Relaxed structures: OsTlOCl4

Biaxial strain was applied to OsTlOCl4 in the (100) plane. Positive strain is tensile. Indices refer to the conventional cell of the ordered crystal (C2/m). The atoms and the rest of the lattice relaxed, so that the only stress is the imposed one.

OsTlOCl4 (C2/m), +1% biaxial strain in the (100) plane, relaxed in r2SCAN+rVV10:
{"group": "C2/m", "cell": {"a": 11.77, "b": 3.719, "c": 7.37, "beta": 109.39}, "sites": [["Cl", "4i", 0.1411, 0.5, 0.3397], ["Cl", "4i", 0.1499, 0.5, 0.8055], ["O", "2c", 0, 0, 0.5], ["Os", "2d", 0, 0.5, 0.5], ["Tl", "2a", 0, 0, 0]]}

OsTlOCl4 (C2/m), +1% biaxial strain in the (100) plane, relaxed in rVV10:
{"group": "C2/m", "cell": {"a": 11.783, "b": 3.77, "c": 7.542, "beta": 109.99}, "sites": [["Cl", "4i", 0.1431, 0.5, 0.3424], ["Cl", "4i", 0.1533, 0.5, 0.8059], ["O", "2c", 0, 0, 0.5], ["Os", "2d", 0, 0.5, 0.5], ["Tl", "2a", 0, 0, 0]]}

OsTlOCl4 (C2/m), +2% biaxial strain in the (100) plane, relaxed in r2SCAN+rVV10:
{"group": "C2/m", "cell": {"a": 11.693, "b": 3.756, "c": 7.443, "beta": 109.87}, "sites": [["Cl", "4i", 0.1412, 0.5, 0.3412], ["Cl", "4i", 0.1515, 0.5, 0.8045], ["O", "2c", 0, 0, 0.5], ["Os", "2d", 0, 0.5, 0.5], ["Tl", "2a", 0, 0, 0]]}

OsTlOCl4 (C2/m), +2% biaxial strain in the (100) plane, relaxed in rVV10:
{"group": "C2/m", "cell": {"a": 11.71, "b": 3.807, "c": 7.616, "beta": 110.58}, "sites": [["Cl", "4i", 0.143, 0.5, 0.3439], ["Cl", "4i", 0.155, 0.5, 0.8052], ["O", "2c", 0, 0, 0.5], ["Os", "2d", 0, 0.5, 0.5], ["Tl", "2a", 0, 0, 0]]}

OsTlOCl4 (C2/m), +3% biaxial strain in the (100) plane, relaxed in r2SCAN+rVV10:
{"group": "C2/m", "cell": {"a": 11.622, "b": 3.793, "c": 7.516, "beta": 110.48}, "sites": [["Cl", "4i", 0.141, 0.5, 0.3427], ["Cl", "4i", 0.1534, 0.5, 0.8037], ["O", "2c", 0, 0, 0.5], ["Os", "2d", 0, 0.5, 0.5], ["Tl", "2a", 0, 0, 0]]}

OsTlOCl4 (C2/m), +3% biaxial strain in the (100) plane, relaxed in rVV10:
{"group": "C2/m", "cell": {"a": 11.643, "b": 3.845, "c": 7.691, "beta": 111.18}, "sites": [["Cl", "4i", 0.1427, 0.5, 0.3453], ["Cl", "4i", 0.1569, 0.5, 0.8045], ["O", "2c", 0, 0, 0.5], ["Os", "2d", 0, 0.5, 0.5], ["Tl", "2a", 0, 0, 0]]}

OsTlOCl4 (C2/m), +3% biaxial strain in the (100) plane, other dimensions held, relaxed in r2SCAN+rVV10:
{"group": "C2/m", "cell": {"a": 11.893, "b": 3.793, "c": 7.516, "beta": 109.45}, "sites": [["Cl", "4i", 0.1392, 0.5, 0.3422], ["Cl", "4i", 0.1484, 0.5, 0.8], ["O", "2c", 0, 0, 0.5], ["Os", "2d", 0, 0.5, 0.5], ["Tl", "2a", 0, 0, 0]]}

OsTlOCl4 (C2/m), +3% biaxial strain in the (100) plane, other dimensions held, relaxed in rVV10:
{"group": "C2/m", "cell": {"a": 11.896, "b": 3.845, "c": 7.691, "beta": 110.01}, "sites": [["Cl", "4i", 0.1412, 0.5, 0.3444], ["Cl", "4i", 0.1518, 0.5, 0.8003], ["O", "2c", 0, 0, 0.5], ["Os", "2d", 0, 0.5, 0.5], ["Tl", "2a", 0, 0, 0]]}
